Relaxed structures from a DFT study of an ordered monolayer of the phosphonic acid C18H39O3P (R-PO(OH)2 → RPO3H* + H*, R = octadecyl, H* on a surface anion) on bare anatase TiO2(101)

They can include metastable forms, forms that only their symmetry keeps from distorting, and reference structures, such as a clean host or a free molecule. Many lattices were held, and may come from another functional. Learned potentials proposed many of the starting structures, and made any amorphous part.

A slab (36 C, 78 H, 38 O, 2 P and 16 Ti atoms), relaxed in rev-vdW-DF2 with the first 12 atoms held:
170
Lattice="1.8875 5.1237 0 -7.5501 0 0 0 0 60" pbc="T T F"
O -3.777 1.525 1
O -0.002 1.525 1
O -5.664 3.627 1.66
O -1.889 3.627 1.66
Ti -3.776 3.12 1.878
Ti -0.001 3.12 1.878
Ti -3.777 0.345 2.408
Ti -0.002 0.345 2.408
O -3.777 5.083 2.402
O -0.002 5.083 2.402
O -3.776 2.171 3.378
O -0.001 2.171 3.378
O -5.665 5.033 4.48
O -1.887 5.033 4.479
Ti 0 1.647 5.326
Ti -3.778 1.654 5.32
O -5.663 2.068 5.393
O -1.889 2.068 5.394
O -3.776 3.565 5.978
O -0.001 3.564 5.989
Ti -5.664 3.934 6.075
Ti -1.888 3.93 6.067
O -3.776 0.631 6.887
O 0.004 0.629 6.888
O -5.653 3.548 8.04
O -1.9 3.551 8.041
Ti -3.775 0.242 8.809
Ti 0.004 0.219 8.831
O -5.658 0.62 8.943
O -1.886 0.634 8.918
O 0 2.106 9.525
O -3.772 2.105 9.558
Ti -1.878 2.482 9.645
Ti -5.664 2.487 9.668
O -5.683 4.314 10.42
O -1.84 4.312 10.41
O -5.696 2.119 11.592
O -1.86 2.131 11.616
Ti -1.884 4.034 12.32
Ti -5.631 3.952 12.385
O -3.766 4.368 12.412
O 0.022 4.377 12.513
O -3.757 0.731 13.038
O 0.01 0.687 13.234
Ti -1.872 1.118 13.208
Ti -5.658 1.145 13.254
O -5.606 2.88 13.943
O -1.874 2.93 13.956
H -1.405 3.149 14.842
O -5.453 0.376 15.096
H -5.602 3.727 15.197
O -2.091 0.654 15.262
H -3.332 1.541 16.041
O -5.781 4.313 16.028
O -0.573 3.388 16.124
P 0.265 4.678 16.243
P -5.342 0.855 16.535
O -4.088 1.828 16.645
H 0.383 2.299 16.571
O -6.549 1.649 17.1
H -2.316 4.103 17.432
H -4.06 3.922 17.459
C -3.251 4.628 17.692
C -1.659 0.161 17.948
H -0.896 0.95 18.028
H -2.637 0.628 18.136
H -6.072 3.682 18.704
H -0.243 3.342 18.773
C 0.502 4.142 18.934
C -3.294 5.011 19.178
H -6.127 0.416 19.4
H -4.369 0.595 19.432
H -3.996 3.059 19.772
H -2.242 3.227 19.813
C -3.184 3.758 20.052
C 0.471 4.538 20.41
H -0.609 0.14 20.631
H -0.479 5.052 20.648
H -0.171 2.572 21.01
H -5.972 2.79 21.036
C 0.624 3.294 21.287
C -3.246 4.025 21.557
H -4.191 4.547 21.803
H -2.432 4.718 21.848
H -3.949 2.047 22.072
H -2.193 2.222 22.122
C -3.139 2.739 22.378
C 0.563 3.534 22.793
H -0.382 4.049 23.051
H 1.377 4.22 23.1
H -0.144 1.546 23.25
H -5.938 1.715 23.314
C 0.666 2.227 23.58
C -3.204 2.945 23.892
H -4.149 3.458 24.156
H -2.39 3.627 24.208
H -3.907 0.95 24.34
H -2.151 1.126 24.409
C -3.1 1.633 24.672
C 0.592 2.394 25.096
H -0.356 2.899 25.367
H -6.147 3.068 25.436
H -0.116 0.389 25.492
H -5.91 0.56 25.57
C -6.859 1.063 25.842
C -3.178 1.799 26.19
H -4.127 2.303 26.458
H -2.37 2.477 26.528
H -1.991 4.918 26.596
H -0.236 5.097 26.675
C -3.074 0.473 26.943
C -6.941 1.201 27.361
H -0.34 1.701 27.635
H -6.133 1.872 27.713
H -5.76 4.315 27.739
H -4.004 4.488 27.822
C -4.954 4.987 28.095
C -3.159 0.617 28.463
H -4.109 1.118 28.732
H -2.353 1.292 28.813
H -1.977 3.733 28.851
H -0.221 3.908 28.935
C -1.172 4.408 29.204
C -5.04 5.119 29.615
H -0.327 0.496 29.887
H -6.121 0.667 29.97
H -5.75 3.111 29.996
H -3.993 3.281 30.078
C -4.943 3.782 30.349
C -1.26 4.545 30.725
H -2.209 5.047 30.994
H -2.34 0.092 31.08
H -1.975 2.539 31.107
H -0.218 2.704 31.189
C -1.166 3.208 31.461
C -5.028 3.92 31.869
H 1.574 4.425 32.138
H -4.219 4.59 32.221
H -5.748 1.918 32.265
H -3.99 2.079 32.344
C -4.937 2.587 32.612
C -1.251 3.34 32.982
H -2.197 3.848 33.255
H -0.439 4.004 33.338
H -1.98 1.338 33.357
H -0.222 1.491 33.436
C -1.166 2 33.713
C -5.021 2.739 34.131
H -5.965 3.256 34.393
H -4.207 3.406 34.476
H -5.767 0.753 34.555
H -4.007 0.889 34.624
C -4.944 1.415 34.89
C -1.247 2.124 35.235
H -2.189 2.634 35.513
H -1.991 0.13 35.606
H -0.43 2.781 35.594
H -0.233 0.263 35.655
C -1.165 0.777 35.956
C -5.017 1.583 36.409
H -5.941 2.134 36.667
H -4.181 2.225 36.742
H -3.946 4.739 36.884
H -2.17 4.819 36.939
C -4.98 0.255 37.165
C -1.215 0.899 37.478
H -2.15 1.38 37.808
H -0.378 1.51 37.855
H 0.732 5.037 37.967
H -5.021 0.406 38.255

A slab (36 C, 78 H, 38 O, 2 P and 16 Ti atoms), relaxed in rev-vdW-DF2 with the first 12 atoms held:
170
Lattice="1.8875 5.1237 0 -7.5501 0 0 0 0 60" pbc="T T F"
O -3.777 1.525 1
O -0.002 1.525 1
O -5.664 3.627 1.66
O -1.889 3.627 1.66
Ti -3.776 3.12 1.878
Ti -0.001 3.12 1.878
Ti -3.777 0.345 2.408
Ti -0.002 0.345 2.408
O -3.777 5.083 2.402
O -0.002 5.083 2.402
O -3.776 2.171 3.378
O -0.001 2.171 3.378
O -5.661 5.032 4.486
O -1.888 5.036 4.477
Ti 0.003 1.642 5.33
Ti -3.778 1.661 5.315
O -5.662 2.067 5.402
O -1.887 2.074 5.387
O -3.776 3.567 5.982
O 0.002 3.565 5.99
Ti -5.665 3.937 6.091
Ti -1.884 3.928 6.062
O -3.764 0.636 6.882
O -0.009 0.631 6.896
O -1.894 3.553 8.033
O -5.649 3.556 8.06
Ti 0.013 0.218 8.849
Ti -3.783 0.261 8.79
O -5.66 0.648 8.92
O -1.884 0.625 8.947
O 0.006 2.121 9.533
O -3.772 2.102 9.574
Ti -1.875 2.483 9.635
Ti -5.661 2.5 9.705
O -5.618 4.317 10.445
O -1.927 4.328 10.384
O -5.724 2.115 11.638
O -1.815 2.185 11.603
Ti -1.9 4.109 12.272
Ti -5.677 3.955 12.443
O 0.027 4.509 12.357
O -3.784 4.342 12.547
O -3.777 0.822 12.899
Ti -1.893 1.156 13.172
Ti -5.704 1.148 13.312
O -0.006 0.638 13.401
O -1.638 2.996 13.873
O -5.903 2.896 13.961
H -1.489 3.285 14.82
O -5.019 0.651 15.178
O -2.409 0.739 15.184
H -6.152 3.188 15.404
O -3.824 2.778 15.724
P -3.752 1.203 15.843
H -0.968 0.867 16.143
H -2.976 3.195 16.051
O 1.169 3.313 16.412
O -1.401 3.399 16.491
O -0.219 1.159 16.751
P -0.144 2.724 16.99
C -3.74 0.894 17.647
H -2.777 0.421 17.891
H -5.869 0.506 17.942
H -2.975 4.195 17.978
H -3.712 1.915 18.073
C -4.9 0.123 18.296
C 0.123 2.914 18.763
H -6.409 2.541 18.972
H 0.137 3.997 18.981
H -0.916 1.115 19.322
H -1.921 2.566 19.392
C -0.91 2.182 19.614
C -4.808 0.193 19.827
H -1.911 4.99 20.147
H -4.894 1.247 20.16
H -3.894 3.421 20.219
H -4.984 4.808 20.283
C -3.966 4.472 20.563
C -0.644 2.287 21.112
H 0.393 1.967 21.329
H -0.711 3.345 21.434
H -1.544 0.385 21.573
H -2.659 1.749 21.681
C -1.623 1.437 21.914
C -3.804 4.516 22.088
H -2.77 4.218 22.35
H -5.798 0.438 22.437
H -4.687 2.581 22.502
H -5.826 3.927 22.612
C -4.788 3.627 22.854
C -1.404 1.49 23.422
H -0.363 1.196 23.655
H -1.511 2.534 23.776
H -0.375 4.673 23.821
H -3.413 0.884 23.946
C -2.372 0.591 24.185
C -4.588 3.667 24.373
H -3.545 3.381 24.612
H -4.702 4.71 24.73
H -5.439 1.72 24.79
H 0.956 3.051 24.916
C -5.551 2.763 25.148
C -2.167 0.621 25.696
H -1.124 0.337 25.932
H -2.287 1.66 26.061
H -1.117 3.791 26.083
H -2.284 5.112 26.212
C -1.24 4.829 26.45
C -5.341 2.798 26.664
H -4.295 2.517 26.897
H -5.46 3.839 27.026
H -6.177 0.844 27.074
H 0.209 2.166 27.207
C -6.295 1.884 27.437
C -1.036 4.858 27.962
H 0.009 4.58 28.198
H -3.049 0.773 28.328
H -1.861 2.899 28.354
H -3.035 4.213 28.481
C -1.99 3.937 28.719
C -6.084 1.914 28.952
H -5.038 1.635 29.184
H -6.207 2.953 29.318
H -5.021 5.078 29.362
H -0.533 1.27 29.485
C -7.036 0.995 29.721
C -1.785 3.971 30.231
H -0.738 3.698 30.467
H -2.601 2.01 30.637
H -1.913 5.01 30.594
H -3.781 3.32 30.757
C -2.734 3.05 30.995
C -6.831 1.034 31.237
H -5.784 0.764 31.473
H 0.587 2.073 31.597
H -5.754 4.193 31.656
H -1.275 0.377 31.772
C -0.227 0.111 32.009
C -2.527 3.096 32.508
H -1.477 2.834 32.742
H -3.318 1.128 32.937
H -2.665 4.136 32.863
H -4.515 2.424 33.04
C -3.465 2.171 33.282
C -0.019 0.162 33.523
H -4.63 5.031 33.757
H -0.163 1.203 33.876
H 1.09 3.314 33.964
H -0.115 4.603 34.068
C 0.938 4.358 34.305
C -3.259 2.239 34.795
H -2.204 2.002 35.032
H -3.417 3.282 35.135
H -3.997 0.261 35.264
H -5.232 1.522 35.321
C -4.178 1.307 35.583
C 1.149 4.428 35.819
H -5.345 4.199 36.048
H -0.904 0.343 36.16
H 0.407 2.434 36.3
H -0.826 3.709 36.411
C 0.236 3.482 36.599
C -4 1.413 37.098
H -2.941 1.219 37.354
H -4.203 2.454 37.413
H -2.807 4.532 37.608
H -5.965 0.652 37.663
H 0.408 3.552 37.685
C -4.902 0.457 37.878
H -4.755 0.557 38.964

A slab (36 C, 78 H, 38 O, 2 P and 16 Ti atoms), relaxed in rev-vdW-DF2 with the first 12 atoms held:
170
Lattice="1.8875 5.1237 0 -7.5501 0 0 0 0 60" pbc="T T F"
O -3.777 1.525 1
O -0.002 1.525 1
O -5.664 3.627 1.66
O -1.889 3.627 1.66
Ti -3.776 3.12 1.878
Ti -0.001 3.12 1.878
Ti -3.777 0.345 2.408
Ti -0.002 0.345 2.408
O -3.777 5.083 2.402
O -0.002 5.083 2.402
O -3.776 2.171 3.378
O -0.001 2.171 3.378
O -5.665 5.035 4.484
O -1.886 5.034 4.483
Ti -3.774 1.652 5.325
Ti 0 1.651 5.321
O -5.663 2.073 5.393
O -1.886 2.07 5.398
O -3.775 3.566 5.984
O 0.001 3.566 5.993
Ti -5.662 3.93 6.081
Ti -1.888 3.936 6.077
O -3.781 0.637 6.891
O 0.01 0.634 6.891
O -1.894 3.559 8.045
O -5.653 3.556 8.052
Ti -3.766 0.241 8.829
Ti 0.001 0.245 8.812
O -1.883 0.646 8.918
O -5.658 0.635 8.952
O 0.005 2.114 9.542
O -3.771 2.115 9.568
Ti -5.66 2.486 9.677
Ti -1.882 2.502 9.667
O -5.68 4.331 10.423
O -1.849 4.324 10.414
O -1.862 2.14 11.611
O -5.68 2.155 11.63
Ti -5.678 4.031 12.332
Ti -1.855 4.023 12.374
O -3.769 4.437 12.405
O 0.02 4.397 12.504
O -3.752 0.745 13.133
O -0.007 0.712 13.223
Ti -5.646 1.087 13.236
Ti -1.874 1.231 13.275
O -1.877 2.977 13.939
O -5.585 2.909 13.951
H -5.763 3.382 14.848
O -5.613 0.315 15.121
O -2.037 0.788 15.323
H -1.458 3.437 15.291
H -3.456 1.492 16.047
O 1.357 3.992 16.132
O -1.169 3.767 16.238
P 0.049 4.763 16.326
P -5.486 0.769 16.567
O -4.193 1.684 16.706
H -6.515 2.658 16.699
O -6.643 1.693 17.064
H -4.508 3.982 17.532
H -2.75 3.916 17.562
C -3.608 4.566 17.772
C -1.845 0.217 18.041
H -0.995 0.917 18.12
H -2.766 0.787 18.231
H -0.614 3.426 18.819
H 1.132 3.635 18.831
C 0.183 4.166 19.018
C -3.623 5.006 19.243
H -6.422 0.47 19.458
H -4.655 0.547 19.468
H -4.402 3.092 19.875
H -2.644 3.202 19.925
C -3.569 3.769 20.148
C 0.127 4.557 20.496
H -0.935 0.132 20.736
H -0.811 5.103 20.71
H -0.594 2.615 21.091
H -6.389 2.775 21.148
C 0.219 3.311 21.378
C -3.631 4.061 21.648
H -4.565 4.608 21.884
H -2.801 4.737 21.933
H -4.377 2.101 22.172
H -2.62 2.243 22.243
C -3.559 2.78 22.483
C 0.143 3.563 22.883
H -0.798 4.093 23.126
H 0.964 4.239 23.192
H -0.593 1.586 23.348
H -6.387 1.736 23.43
C 0.22 2.261 23.681
C -3.639 2.997 23.995
H -4.58 3.523 24.245
H -2.82 3.671 24.317
H -4.369 1.011 24.443
H -2.613 1.17 24.532
C -3.559 1.688 24.782
C 0.131 2.439 25.196
H -0.814 2.955 25.453
H 0.945 3.109 25.538
H -0.596 0.443 25.6
H -6.39 0.603 25.695
C 0.213 1.114 25.953
C -3.652 1.861 26.299
H -4.601 2.37 26.555
H -2.844 2.535 26.643
H -2.481 4.984 26.705
H -2.613 0.029 26.8
C -3.564 0.536 27.057
C 0.116 1.263 27.471
H -0.834 1.769 27.732
H -6.627 1.933 27.827
H 1.284 4.382 27.854
H -4.51 4.548 27.952
C -5.461 5.053 28.214
C -3.662 0.685 28.576
H -4.613 1.189 28.835
H -2.857 1.358 28.931
H -2.491 3.804 28.963
H -0.735 3.973 29.061
C -1.686 4.476 29.321
C -7.447 0.068 29.732
H -0.847 0.574 29.994
H -6.641 0.737 30.092
H -6.285 3.189 30.114
H -4.528 3.349 30.207
C -5.476 3.856 30.471
C -1.786 4.617 30.841
H -4.623 0 31.101
H -2.867 0.161 31.201
H -2.514 2.615 31.222
H -0.757 2.772 31.317
C -1.705 3.281 31.58
C -5.569 3.995 31.991
H 1.034 4.506 32.255
H -4.759 4.661 32.347
H -6.303 1.997 32.38
H -4.545 2.149 32.468
C -5.49 2.661 32.733
C -1.801 3.418 33.1
H -2.746 3.93 33.364
H -2.544 1.421 33.48
H -0.988 4.079 33.46
H -0.785 1.564 33.567
C -1.727 2.08 33.836
C -5.58 2.808 34.252
H 1.031 3.333 34.513
H -4.76 3.464 34.605
H -6.349 0.826 34.658
H -4.588 0.945 34.736
C -5.521 1.477 35.003
C -1.815 2.212 35.357
H -2.752 2.735 35.627
H -2.591 0.233 35.741
H -0.993 2.861 35.717
H -0.83 0.339 35.791
C -1.754 0.869 36.087
C -5.599 1.633 36.523
H -6.519 2.19 36.782
H -4.759 2.265 36.864
H -4.544 4.79 36.976
H -2.768 4.859 37.043
C -5.576 0.299 37.268
C -1.806 1.004 37.608
H -2.731 1.509 37.932
H -0.956 1.599 37.982
H -1.769 0.021 38.105
H -5.623 0.441 38.359

A slab (36 C, 78 H, 54 O, 2 P and 24 Ti atoms), relaxed in rev-vdW-DF2 with the first 18 atoms held:
194
Lattice="-9.4376 5.1237 0 -1.8875 -5.1237 0 0 0 60" pbc="T T F"
O -1.889 -3.598 1
O -7.552 1.525 1
O -3.777 1.525 1
O -7.552 -1.496 1.66
O -3.777 -1.496 1.66
O -9.44 3.627 1.66
Ti -5.664 -2.004 1.878
Ti -1.889 -2.004 1.878
Ti -7.551 3.12 1.878
Ti -1.89 -4.779 2.408
O -9.439 -0.04 2.402
O -5.664 -0.04 2.402
O -1.889 -0.04 2.402
Ti -7.552 0.345 2.408
Ti -3.777 0.345 2.408
O -5.664 -2.953 3.378
O -1.889 -2.953 3.378
O -7.552 2.171 3.378
O -7.553 -0.09 4.482
O -3.775 -0.089 4.478
O -9.436 5.032 4.491
Ti -1.882 -3.487 5.33
Ti -7.557 1.659 5.319
Ti -3.777 1.658 5.313
O -3.774 -3.054 5.392
O -9.439 2.073 5.397
O -5.664 2.071 5.395
O -5.664 -1.558 5.981
O -1.886 -1.558 5.993
O -7.551 3.563 5.994
Ti -7.553 -1.19 6.073
Ti -3.77 -1.199 6.065
Ti -9.442 3.935 6.105
O -1.883 -4.491 6.901
O -7.563 0.638 6.886
O -3.772 0.636 6.881
O -7.543 -1.557 8.047
O -3.778 -1.57 8.037
O -9.433 3.554 8.068
Ti -7.564 0.265 8.808
Ti -3.779 0.258 8.786
Ti -1.877 -4.916 8.854
O -1.889 0.634 8.932
O -5.663 0.663 8.911
O -9.44 0.624 8.969
O -1.881 -3.009 9.537
O -7.56 2.126 9.546
O -5.657 -3.019 9.585
Ti -3.759 -2.646 9.648
Ti -9.446 2.498 9.74
Ti -5.661 2.499 9.656
O -7.531 -0.773 10.413
O -3.8 -0.8 10.382
O -9.469 4.319 10.456
O -3.653 -2.944 11.622
O -5.736 2.18 11.591
O -9.458 2.137 11.674
Ti -7.617 -1.06 12.315
Ti -3.793 -1.063 12.261
O -9.469 -0.691 12.444
O -5.676 -0.748 12.465
O -1.882 -0.725 12.512
Ti -9.433 3.956 12.453
O -3.779 0.82 12.781
Ti -3.777 -4.004 13.219
O -7.537 0.709 13.193
Ti -5.649 1.116 13.168
O -1.917 -4.397 13.321
Ti -9.454 1.179 13.41
O -5.721 2.92 13.911
O -3.845 -2.127 13.962
O -9.403 2.924 14.034
H -4.474 -1.934 14.691
H -5.945 3.212 14.875
O -5.115 0.558 15.071
O -2.504 0.665 15.078
O -9.321 0.413 15.191
H -9.086 3.447 15.574
P -3.821 0.866 15.849
O -5.704 -2.722 16.301
O -8.096 -1.537 16.295
H -6.602 -2.272 16.41
P -9.268 -0.561 16.384
O -8.772 3.803 16.473
H -3.848 -1.218 16.913
C -3.741 -0.192 17.303
H -7.316 1.392 17.272
H -1.589 0.09 17.415
H -9.831 1.28 17.75
H -4.637 0.004 17.92
C -9.159 0.415 17.888
C -2.437 -0.044 18.11
C -7.727 0.893 18.168
H -7.085 0.014 18.364
H -2.243 -0.999 18.63
H -4.735 -3.109 18.691
H -9.554 -0.182 18.728
H -5.797 2.785 18.799
H -2.297 -3.428 18.904
C -2.458 1.085 19.145
H -8.296 2.738 19.128
C -7.667 1.856 19.356
C -2.955 -3.775 19.723
C -6.245 2.308 19.691
H -5.621 1.419 19.908
H -3.162 0.822 19.96
H -2.515 -4.728 20.079
H -8.123 1.38 20.246
H -6.186 -0.925 20.329
H -0.926 -2.039 20.444
H -3.431 -1.821 20.53
H -8.689 -0.965 20.67
C -2.924 -2.75 20.856
C -6.176 3.269 20.878
C -6.643 -1.402 21.219
C -1.502 -2.42 21.31
H -6.019 -2.29 21.436
H -10.428 1.771 21.623
H -3.51 -3.129 21.717
H -6.63 2.79 21.768
H -4.716 0.521 21.867
H -8.906 4.489 21.982
H -1.971 -0.479 22.145
H -7.213 0.448 22.189
C -1.436 -1.402 22.447
C -6.582 -0.438 22.403
C -5.166 0.023 22.749
C -9.445 4.077 22.858
H -4.532 -0.86 22.951
H -8.901 3.153 23.137
H -1.983 -1.795 23.327
H -7.036 -0.92 23.291
H -5.155 -3.158 23.412
H -9.315 0.765 23.538
H -2.384 -4.256 23.738
H -5.76 1.848 23.751
C -5.114 0.97 23.948
C -9.376 5.075 24.013
C -3.703 1.448 24.29
C -9.838 0.329 24.412
H -3.053 0.571 24.475
H -9.272 -0.588 24.674
H -5.554 0.467 24.83
H -0.465 -0.472 24.892
H -3.711 -1.723 24.96
H -7.85 2.169 25.103
H -6.201 -1.872 25.32
H -10.356 2.221 25.325
C -5.541 -2.744 25.501
C -9.778 1.311 25.581
C -4.133 -2.253 25.837
H -3.473 -3.125 26.01
C -8.357 1.71 25.974
H -7.772 0.801 26.217
H -4.08 1.859 26.38
H -2.263 -0.292 26.525
H -10.289 0.865 26.458
H -8.283 -1.551 26.685
H -4.751 -0.463 26.884
H -8.9 3.581 26.916
C -4.086 -1.333 27.055
C -8.308 2.676 27.157
C -2.681 -0.836 27.395
H -2.014 -1.706 27.555
C -6.892 3.094 27.552
H -6.291 2.191 27.781
H -4.508 -1.863 27.93
H -8.809 2.21 28.029
H -2.714 -3.993 28.114
H -6.842 -0.154 28.275
H -9.348 -0.18 28.516
H -3.316 0.933 28.464
C -2.642 0.068 28.626
C -8.741 -1.077 28.747
C -1.245 0.578 28.977
C -7.33 -0.642 29.141
H -0.57 -0.284 29.142
H -6.717 -1.537 29.367
H -3.059 -0.478 29.493
H -7.344 3.565 29.616
H -1.269 -2.584 29.716
H -5.376 1.23 29.89
H -3.788 -2.786 30.046
H -7.907 1.201 30.108
C -3.111 -3.645 30.213
C -7.3 0.306 30.34
C -1.711 -3.139 30.561
C -5.886 0.73 30.731
H -10.471 1.146 30.794
H -5.273 -0.142 31.013
H -3.531 -4.2 31.072
H -7.794 -0.182 31.2
H -1.724 -2.466 31.433
H -5.89 1.427 31.584

A slab (36 C, 78 H, 54 O, 2 P and 24 Ti atoms), relaxed in rev-vdW-DF2 with the first 18 atoms held:
194
Lattice="-9.4376 5.1237 0 -1.8875 -5.1237 0 0 0 60" pbc="T T F"
O -1.889 -3.598 1
O -7.552 1.525 1
O -3.777 1.525 1
O -7.552 -1.496 1.66
O -3.777 -1.496 1.66
O -9.44 3.627 1.66
Ti -5.664 -2.004 1.878
Ti -1.889 -2.004 1.878
Ti -7.551 3.12 1.878
Ti -1.89 -4.779 2.408
O -9.439 -0.04 2.402
O -5.664 -0.04 2.402
O -1.889 -0.04 2.402
Ti -7.552 0.345 2.408
Ti -3.777 0.345 2.408
O -5.664 -2.953 3.378
O -1.889 -2.953 3.378
O -7.552 2.171 3.378
O -7.547 -0.092 4.484
O -3.776 -0.091 4.486
O -9.436 5.034 4.478
Ti -1.886 -3.476 5.322
Ti -7.546 1.654 5.322
Ti -3.771 1.651 5.324
O -3.774 -3.053 5.396
O -9.434 2.068 5.394
O -5.659 2.072 5.393
O -5.659 -1.56 5.993
O -1.888 -1.558 5.981
O -7.545 3.564 5.987
Ti -7.547 -1.19 6.076
Ti -3.772 -1.19 6.079
Ti -9.437 3.929 6.075
O -1.886 -4.491 6.886
O -7.535 0.632 6.889
O -3.774 0.635 6.893
O -9.438 3.547 8.025
O -7.54 -1.57 8.06
O -3.769 -1.565 8.059
Ti -1.88 -4.901 8.819
Ti -7.539 0.238 8.815
Ti -3.768 0.24 8.822
O -9.428 0.616 8.924
O -5.65 0.637 8.947
O -1.884 0.639 8.936
O -7.536 2.115 9.525
O -5.658 -3.011 9.566
O -1.882 -3.025 9.552
Ti -3.764 -2.638 9.674
Ti -9.432 2.477 9.655
Ti -5.655 2.492 9.682
O -7.518 -0.788 10.433
O -3.763 -0.787 10.436
O -9.44 4.296 10.391
O -3.79 -2.961 11.617
O -9.383 2.113 11.574
O -5.689 2.162 11.655
Ti -7.561 -1.082 12.346
Ti -3.769 -1.107 12.347
Ti -9.393 3.932 12.336
O -9.412 -0.791 12.478
O -1.88 -0.79 12.491
O -5.646 -0.673 12.463
O -1.875 -4.363 12.819
Ti -3.693 -4.052 13.197
O -7.57 0.718 13.227
O -3.727 0.687 13.226
Ti -5.65 1.123 13.274
Ti -9.46 1.165 13.277
O -9.411 2.897 13.926
O -3.853 -2.238 13.976
O -5.513 2.966 13.99
H -4.476 -2.093 14.774
H -6.801 -1.991 14.787
O -10.059 0.532 15.081
O -1.348 0.518 15.115
O -5.644 0.66 15.165
H -9.406 3.29 15.481
P -1.91 -4.878 15.883
O -5.565 -1.778 15.896
H -3.177 0.113 16.15
P -5.356 -0.323 16.306
O -9.441 3.851 16.338
O -3.864 -0.089 16.833
H -1.495 -2.9 17.022
H -7.446 -0.063 17.279
H -6.302 2.264 17.26
C -1.843 -3.888 17.372
H -3.971 -3.487 17.49
C -6.429 0.134 17.672
H -10.465 0.823 17.993
C -6.313 1.593 18.139
C -3.136 -3.711 18.174
H -6.268 -0.572 18.503
H -8.418 1.91 18.491
H -2.716 -1.646 18.555
H -1.51 0.481 18.709
H -5.346 1.735 18.656
H -9.138 -1.006 18.841
C -2.989 -2.541 19.145
C -7.473 1.977 19.064
H -5.126 -2.252 19.254
C -7.356 3.38 19.661
H -2.148 -2.724 19.84
H -4.022 -0.088 19.843
C -4.255 -2.23 19.939
H -7.552 1.239 19.886
H -9.47 3.762 19.915
H -6.425 3.449 20.259
H -10.12 0.779 20.478
C -8.553 3.759 20.538
C -4.171 -0.864 20.62
H -4.443 -3.02 20.69
H -6.304 -0.561 20.853
C -10.295 -0.01 21.235
H -3.262 -0.831 21.254
H -5.152 1.636 21.291
H -8.707 2.973 21.303
C -5.385 -0.506 21.472
H -1.088 0.385 21.453
H -9.389 -0.022 21.872
H -1.753 -2.612 22.046
C -2.069 -4.755 22.092
C -5.278 0.884 22.095
H -5.517 -1.262 22.27
H -7.397 1.234 22.353
H -4.353 0.937 22.703
C -1.925 -3.405 22.799
H -8.084 -1.718 22.812
H -0.357 -0.422 22.847
H -4.048 -3.047 23.036
C -6.473 1.265 22.964
H -10.454 1.704 23.433
H -2.868 -0.881 23.539
C -6.337 2.645 23.604
C -3.132 -3.027 23.66
H -6.609 0.503 23.757
H -8.452 3.016 23.862
H -5.413 2.672 24.216
C -3.004 -1.653 24.322
H -3.283 -3.798 24.441
H -9.125 0.047 24.353
C -7.53 3.03 24.476
H -5.127 -1.322 24.592
H -2.081 -1.627 24.934
H -3.961 0.869 25.039
C -9.269 -0.723 25.135
C -4.2 -1.279 25.199
H -7.675 2.26 25.258
H -9.498 4.763 25.404
H -8.345 -0.71 25.747
C -4.081 0.107 25.834
H -10.195 1.803 25.875
H -4.324 -2.038 25.995
C -10.46 -0.34 26.013
H -6.201 0.444 26.11
H -3.153 0.154 26.438
H -5.012 2.625 26.582
C -5.274 0.478 26.716
C -10.315 1.035 26.664
H -8.71 4.016 26.798
H -2.992 -3.767 26.984
H -9.377 1.061 27.254
H -1.827 -1.571 27.37
C -5.15 1.856 27.368
H -5.4 -0.29 27.504
C -2.051 -3.712 27.567
H -7.268 2.223 27.614
H -4.231 1.887 27.986
C -1.917 -2.319 28.181
H -7.949 -0.751 28.153
C -6.352 2.229 28.237
H -2.151 -4.463 28.374
H -4.03 -2.011 28.537
H -0.97 -2.262 28.752
H -2.855 0.198 28.83
C -8.102 -1.534 28.92
H -6.503 1.448 29.006
C -3.077 -1.932 29.098
H -8.333 3.931 29.163
H -7.187 -1.531 29.546
C -2.945 -0.519 29.666
H -9.062 1.002 29.672
C -7.42 3.961 29.786
H -3.152 -2.661 29.929
H -5.072 -0.19 30.015
H -1.998 -0.441 30.233
C -9.177 0.215 30.435
C -4.117 -0.117 30.561
H -7.559 3.19 30.567
H -4.017 0.92 30.922
H -10.061 0.465 31.043
H -8.293 0.262 31.094
H -4.188 -0.775 31.443
